Relaxed structures from a DFT study of the 180° domain wall on (11-20) in wurtzite Al0.917In0.083N

They can include metastable forms and reference structures, such as a clean host or a free molecule. Learned potentials proposed many of the starting structures, and made any amorphous part.

The alloy with the wall at one place (Al110In10N120), relaxed in r2SCAN+rVV10:
240
Lattice="10.0804 0 0 0 10.8674 0 -0.002 2.7348 23.6043" pbc="T T T"
N 0.414 10.134 0.686
N 2.856 3.011 0.808
Al 4.761 3.003 0.835
N 7.892 2.963 0.842
Al 9.82 3.045 0.802
N 0.331 4.795 0.787
Al 2.259 4.778 0.831
N 2.887 8.429 0.815
Al 4.776 8.43 0.822
Al 9.871 8.411 0.782
Al 2.305 10.206 0.796
N 5.337 10.206 0.824
Al 7.273 4.721 0.864
N 5.357 4.76 0.878
Al 7.246 10.225 0.86
N 7.957 8.524 0.998
N 0.427 7.415 2.214
In 9.802 0.321 2.349
Al 9.819 5.681 2.329
Al 2.296 7.494 2.338
N 5.352 7.493 2.336
N 2.849 0.29 2.358
Al 4.759 0.277 2.361
N 7.684 0.297 2.406
Al 2.284 2.121 2.363
N 5.338 2.083 2.367
Al 7.233 2.107 2.378
N 0.412 2.298 2.365
N 2.866 5.69 2.374
Al 4.76 5.691 2.368
N 7.902 5.715 2.358
Al 7.245 7.508 2.391
N 2.863 3.004 3.947
Al 4.766 3.001 3.918
N 7.903 3.006 3.917
Al 9.822 3.047 3.949
N 0.336 4.844 3.945
Al 2.247 4.806 3.941
N 5.387 4.782 3.893
Al 7.297 4.808 3.928
N 2.841 8.399 3.946
Al 4.764 8.397 3.903
In 9.811 8.395 3.946
N 7.694 8.436 3.958
N 5.29 10.23 3.954
Al 7.192 10.245 3.971
Al 2.337 10.252 3.971
N 0.483 10.336 4.104
N 5.388 2.102 5.449
Al 4.769 5.652 5.437
N 5.394 7.409 5.369
N 0.343 2.125 5.508
Al 2.255 2.101 5.505
Al 7.298 2.096 5.467
N 2.858 5.689 5.517
N 7.913 5.707 5.484
Al 9.807 5.673 5.537
Al 2.236 7.488 5.53
Al 7.272 7.491 5.512
N 2.877 11.169 5.546
Al 4.77 11.202 5.498
N 7.909 11.16 5.477
Al 9.818 11.196 5.554
N 0.367 7.41 5.685
N 5.45 4.711 6.902
Al 4.781 2.969 7.016
N 7.91 2.973 7.022
Al 7.336 4.782 7.033
N 2.863 3.003 7.072
Al 9.811 2.978 7.08
N 0.298 4.769 7.093
Al 2.198 4.788 7.064
N 2.654 8.448 7.098
Al 9.811 8.438 7.118
In 4.768 8.491 7.063
N 7.882 8.451 7.051
N 0.294 10.267 7.109
Al 2.2 10.278 7.087
Al 7.343 10.29 7.067
N 5.464 10.469 7.067
N 0.362 2.082 8.633
Al 2.26 2.094 8.635
N 5.373 2.141 8.618
Al 7.294 2.111 8.581
N 2.645 5.717 8.645
In 4.771 5.667 8.645
N 7.885 5.718 8.61
Al 7.371 7.541 8.643
N 2.869 11.155 8.647
Al 9.809 5.705 8.654
N 0.266 7.529 8.688
Al 2.154 7.537 8.671
Al 4.788 11.205 8.653
N 7.905 11.17 8.657
Al 9.813 11.16 8.675
N 5.516 7.606 8.796
N 7.991 3.1 10.008
N 2.809 3.007 10.216
Al 4.722 2.98 10.182
Al 9.855 3.013 10.175
N 0.312 4.822 10.24
Al 2.197 4.81 10.237
Al 7.334 4.833 10.205
N 2.858 8.421 10.209
N 7.928 8.426 10.197
Al 9.815 8.441 10.24
Al 4.775 8.46 10.247
N 0.361 10.236 10.205
Al 2.258 10.234 10.199
N 5.375 10.245 10.19
Al 7.297 10.204 10.183
N 5.444 4.699 10.397
N 5.244 1.957 11.618
In 7.347 2.086 11.721
Al 7.293 7.535 11.739
N 7.982 10.975 11.748
N 0.285 2.087 11.775
Al 2.207 2.072 11.792
N 2.857 5.71 11.787
N 7.917 5.738 11.787
Al 9.813 5.735 11.801
Al 4.767 5.757 11.802
N 0.37 7.524 11.778
Al 2.264 7.522 11.79
N 5.381 7.549 11.787
N 2.82 11.128 11.781
Al 4.719 11.077 11.753
Al 9.851 11.115 11.778
N 7.952 8.499 13.186
In 4.822 3.02 13.344
N 0.314 4.829 13.345
Al 2.227 4.791 13.334
Al 7.314 4.841 13.347
N 5.41 4.99 13.336
N 2.866 8.44 13.331
Al 4.783 8.451 13.329
Al 9.865 8.462 13.3
N 0.349 10.235 13.327
Al 2.255 10.212 13.334
N 5.381 10.23 13.299
Al 7.309 10.219 13.297
N 2.638 2.972 13.391
Al 9.853 3.033 13.366
N 7.917 3.096 13.468
N 0.003 7.547 14.945
Al 2.879 2.047 15.038
Al 7.999 2.073 15.04
N 9.917 2.069 15.01
Al 0.455 5.744 14.998
N 2.381 5.713 14.986
Al 5.448 5.738 15.026
Al 2.943 7.503 14.985
N 4.902 7.516 14.969
In 7.905 7.534 15.032
N 2.326 11.143 14.981
Al 5.455 11.12 14.967
N 7.394 11.149 14.974
Al 0.425 11.161 14.975
N 7.343 5.563 15.06
N 4.804 1.977 15.171
N 4.778 10.141 16.389
Al 0.431 3.015 16.53
N 2.313 3.017 16.543
Al 2.946 4.801 16.535
N 4.846 4.8 16.528
N 9.905 4.816 16.533
Al 0.476 8.439 16.518
N 2.353 8.425 16.534
Al 5.419 8.412 16.527
Al 2.912 10.23 16.507
N 9.935 10.231 16.517
Al 8.042 10.275 16.534
Al 5.465 3.028 16.569
N 7.38 2.98 16.581
Al 8.002 4.771 16.577
N 7.301 8.563 16.751
N 4.785 7.425 17.976
Al 2.907 2.139 18.116
Al 8.044 2.134 18.133
N 9.943 2.126 18.105
N 4.787 2.312 18.147
Al 0.432 5.71 18.103
N 2.332 5.695 18.105
Al 5.459 5.687 18.093
N 7.388 5.739 18.115
Al 2.906 7.502 18.092
Al 8.04 7.536 18.146
N 9.941 7.525 18.08
Al 0.435 11.172 18.085
N 2.35 11.171 18.081
In 5.477 11.198 18.076
N 7.605 11.189 18.096
Al 8.097 10.273 19.649
Al 0.433 3.024 19.667
N 2.33 3.022 19.687
N 7.384 3.044 19.662
Al 5.466 3.067 19.704
Al 2.946 4.821 19.677
Al 7.99 4.829 19.671
N 9.9 4.825 19.67
N 4.864 4.857 19.7
Al 0.431 8.424 19.671
N 2.346 8.415 19.676
In 5.483 8.393 19.713
N 7.615 8.446 19.732
Al 2.858 10.259 19.681
N 9.993 10.261 19.674
N 4.707 10.326 19.806
N 7.306 11.267 21.038
Al 0.437 5.7 21.249
N 2.325 5.701 21.244
N 7.391 5.689 21.245
Al 0.464 11.186 21.244
Al 5.424 11.214 21.246
Al 2.957 12.988 21.235
Al 7.986 13.008 21.214
N 9.894 12.973 21.212
Al 5.478 5.683 21.294
Al 2.907 7.499 21.268
Al 8.059 7.46 21.273
N 9.953 7.506 21.254
N 2.349 11.193 21.256
N 4.854 13.007 21.251
N 4.769 7.396 21.419
Al 0.458 3.021 22.732
N 2.38 3.035 22.765
Al 5.452 3.018 22.794
N 7.384 2.991 22.795
Al 2.958 4.798 22.775
N 4.883 4.777 22.817
Al 7.982 4.766 22.793
N 9.907 4.785 22.786
N 7.317 8.229 22.779
Al 5.411 8.39 22.836
Al 0.468 8.468 22.768
N 2.378 8.459 22.794
Al 2.952 10.235 22.77
N 4.924 10.222 22.788
In 7.846 10.223 22.766
N 10.027 10.24 22.759
